Relaxed structures: La4InCl5

One point defect at a time was put into La4InCl5: Cl vacancy (site 2 of 3); La vacancy (next to 5 Cl and 1 In); La vacancy (next to 4 Cl and 2 In). The perfect cell has 30 atoms. Its lattice was held, and the atoms relaxed.

La4InCl5 (C2/m), relaxed in r2SCAN:
{"group": "C2/m", "cell": {"a": 18.341, "b": 4.078, "c": 9.035, "beta": 107.46}, "sites": [["Cl", "2c", 0, 0, 0.5], ["Cl", "4i", 0.1526, 0.5, 0.8161], ["Cl", "4i", 0.183, 0.5, 0.3121], ["In", "2a", 0, 0, 0], ["La", "4i", 0.0194, 0.5, 0.2684], ["La", "4i", 0.1778, 0, 0.071]]}

La4InCl5 (C2/m), relaxed in PBEsol:
{"group": "C2/m", "cell": {"a": 18.059, "b": 3.968, "c": 9.019, "beta": 106.95}, "sites": [["Cl", "2c", 0, 0, 0.5], ["Cl", "4i", 0.1534, 0.5, 0.8187], ["Cl", "4i", 0.1815, 0.5, 0.3092], ["In", "2a", 0, 0, 0], ["La", "4i", 0.0181, 0.5, 0.2701], ["La", "4i", 0.1778, 0, 0.0709]]}

A neutral Cl vacancy (site 2 of 3) in La4InCl5 (C2/m), 30-atom cell, relaxed in r2SCAN:
29
Lattice="-2.4219 0 8.7042 9.1656 -6.1164 -0.3056 9.1656 6.1164 -0.3056" pbc="T T T"
In 18.296 0 -0.586
In 9.14 -1.959 -0.241
In 9.14 1.959 -0.241
La 12.276 -1.922 0.155
La 12.276 1.922 0.155
La 2.972 0 0.63
Cl 5.912 -4.055 1.384
Cl 5.912 4.055 1.384
La 8.819 -4.058 2.034
La 8.819 4.058 2.034
La 9.092 0 2.185
Cl 11.908 0 2.359
Cl 2.598 -2.085 2.594
Cl 2.598 2.085 2.594
Cl 7.901 -2.02 4.046
Cl 7.901 2.02 4.046
Cl -1.21 0 4.386
Cl 13.367 -2.002 5.366
Cl 13.367 2.002 5.366
Cl 4.123 0 5.792
La 7.075 -4.067 6.137
La 7.022 0 6.076
La 7.075 4.067 6.137
Cl 9.975 0 6.554
Cl 9.986 -4.111 6.773
Cl 9.986 4.111 6.773
La 12.783 0 7.528
La 3.676 -2.169 7.804
La 3.676 2.169 7.804

A neutral Cl vacancy (site 2 of 3) in La4InCl5 (C2/m), 30-atom cell, relaxed in PBEsol:
29
Lattice="-2.3605 0 8.7043 9.025 -5.9515 -0.2801 9.025 5.9515 -0.2801" pbc="T T T"
In 18.015 0 -0.53
In 8.954 -1.707 -0.12
In 8.954 1.707 -0.12
La 12.079 -1.96 0.153
La 12.079 1.96 0.153
La 2.939 0 0.528
Cl 5.807 -3.962 1.35
Cl 5.807 3.962 1.35
La 8.658 -3.929 2.061
La 8.658 3.929 2.061
Cl 11.945 0 2.328
La 9.204 0 2.478
Cl 2.529 -2 2.55
Cl 2.529 2 2.55
Cl 16.769 0 3.825
Cl 7.837 -1.986 4.102
Cl 7.837 1.986 4.102
Cl 13.154 -1.961 5.441
Cl 13.154 1.961 5.441
Cl 4.07 0 5.817
La 6.92 0 6.029
La 6.973 -3.899 6.197
La 6.973 3.899 6.197
Cl 9.857 0 6.616
Cl 9.834 -3.992 6.719
Cl 9.834 3.992 6.719
La 12.633 0 7.571
La 3.603 -2.11 7.822
La 3.603 2.11 7.822

A neutral La vacancy (next to 5 Cl and 1 In) in La4InCl5 (C2/m), 30-atom cell, relaxed in r2SCAN:
29
Lattice="-2.4219 0 8.7042 9.1656 -6.1164 -0.3056 9.1656 6.1164 -0.3056" pbc="T T T"
In 0.463 0 0.128
La 12.026 -2.351 0.595
La 12.026 2.351 0.595
Cl 5.663 0 0.761
Cl 5.793 -4.06 1.083
Cl 5.793 4.06 1.083
La 8.525 0 1.889
La 8.635 -4.066 1.999
La 8.635 4.066 1.999
Cl 11.547 0 2.274
Cl 11.288 -3.676 2.951
Cl 11.288 3.676 2.951
Cl 7.74 -2.004 3.989
Cl 7.74 2.004 3.989
Cl -1.211 0 4.371
Cl 13.594 -1.904 5.271
Cl 13.594 1.904 5.271
Cl 4.378 0 5.571
La 7.332 -4.059 6.138
La 7.332 4.059 6.138
La 7.345 0 6.187
Cl 10.167 -3.668 6.713
Cl 10.167 3.668 6.713
Cl 10.185 0 7.386
La 13.256 0 7.419
La 3.827 -2.086 7.49
La 3.827 2.086 7.49
In 6.718 -2.059 8.397
In 6.718 2.059 8.397

A neutral La vacancy (next to 5 Cl and 1 In) in La4InCl5 (C2/m), 30-atom cell, relaxed in PBEsol:
29
Lattice="-2.3605 0 8.7043 9.025 -5.9515 -0.2801 9.025 5.9515 -0.2801" pbc="T T T"
In 0.39 0 0.093
La 11.91 -2.308 0.5
La 11.91 2.308 0.5
Cl 5.633 0 0.909
Cl 5.741 -3.945 1.214
Cl 5.741 3.945 1.214
La 8.482 0 1.948
La 8.547 -3.95 2.08
La 8.547 3.95 2.08
Cl 11.43 0 2.174
Cl 11.204 -3.586 2.859
Cl 11.204 3.586 2.859
Cl 7.641 -1.933 4.009
Cl 7.641 1.933 4.009
Cl -1.174 0 4.361
Cl 13.356 -1.858 5.403
Cl 13.356 1.858 5.403
Cl 4.294 0 5.681
La 7.193 -3.95 6.091
La 7.193 3.95 6.091
La 7.202 0 6.181
Cl 9.996 -3.679 6.692
Cl 9.996 3.679 6.692
Cl 9.993 0 7.328
La 12.968 0 7.545
La 3.743 -2.043 7.62
La 3.743 2.043 7.62
In 6.643 -2.037 8.42
In 6.643 2.037 8.42

A neutral La vacancy (next to 4 Cl and 2 In) in La4InCl5 (C2/m), 30-atom cell, relaxed in r2SCAN:
29
Lattice="-2.4219 0 8.7042 9.1656 -6.1164 -0.3056 9.1656 6.1164 -0.3056" pbc="T T T"
In 9.296 1.534 -0.253
In 9.013 -1.55 -0.25
In 9.121 6.093 -0.164
La 12.364 2.132 0.157
La 12.067 -1.646 0.342
La 2.967 -0.155 0.65
Cl 5.847 3.932 1.007
Cl 5.752 -0.052 1.304
Cl 5.966 -4.025 1.385
La 8.797 3.875 1.948
La 8.82 -3.943 1.95
Cl 12.275 0.2 2.338
Cl 2.594 2.181 2.479
Cl 2.487 -2.156 2.691
Cl 17.067 -0.013 3.805
Cl 7.568 2.224 4.01
Cl 8.105 -2.25 4.198
Cl 13.464 2.064 5.396
Cl 4.159 -0.088 5.552
Cl 13.272 -2.151 5.68
La 7.109 -0.041 5.757
La 7.112 -4.014 6.324
La 7.027 3.994 6.289
Cl 10.067 0.003 6.631
Cl 9.938 4.175 6.665
Cl 10.04 -3.979 7.118
La 12.881 0.167 7.517
La 3.576 -2.126 7.794
La 3.846 1.673 7.788

A neutral La vacancy (next to 4 Cl and 2 In) in La4InCl5 (C2/m), 30-atom cell, relaxed in PBEsol:
29
Lattice="-2.3605 0 8.7043 9.025 -5.9515 -0.2801 9.025 5.9515 -0.2801" pbc="T T T"
In 8.88 -1.501 -0.178
In 9.127 1.51 -0.189
In 8.978 5.936 -0.146
La 12.155 2.059 0.203
La 11.928 -1.658 0.329
La 2.951 -0.119 0.609
Cl 5.788 3.843 1.074
Cl 5.686 -0.085 1.307
Cl 5.865 -3.912 1.351
La 8.675 -3.847 2.002
La 8.653 3.798 2.003
Cl 12.051 0.167 2.331
Cl 2.54 2.104 2.477
Cl 2.456 -2.07 2.653
Cl 7.505 2.14 4.05
Cl 7.815 5.941 4.122
Cl 7.98 -2.158 4.209
Cl 13.262 1.987 5.465
Cl 4.13 -0.081 5.626
Cl 13.109 -2.082 5.718
La 7.021 -0.035 5.839
La 7.03 -3.91 6.318
La 6.957 3.9 6.291
Cl 9.914 0.035 6.694
Cl 9.818 4.035 6.722
Cl 9.889 -3.887 7.069
La 12.69 0.127 7.568
La 3.554 -2.049 7.799
La 3.762 1.66 7.835
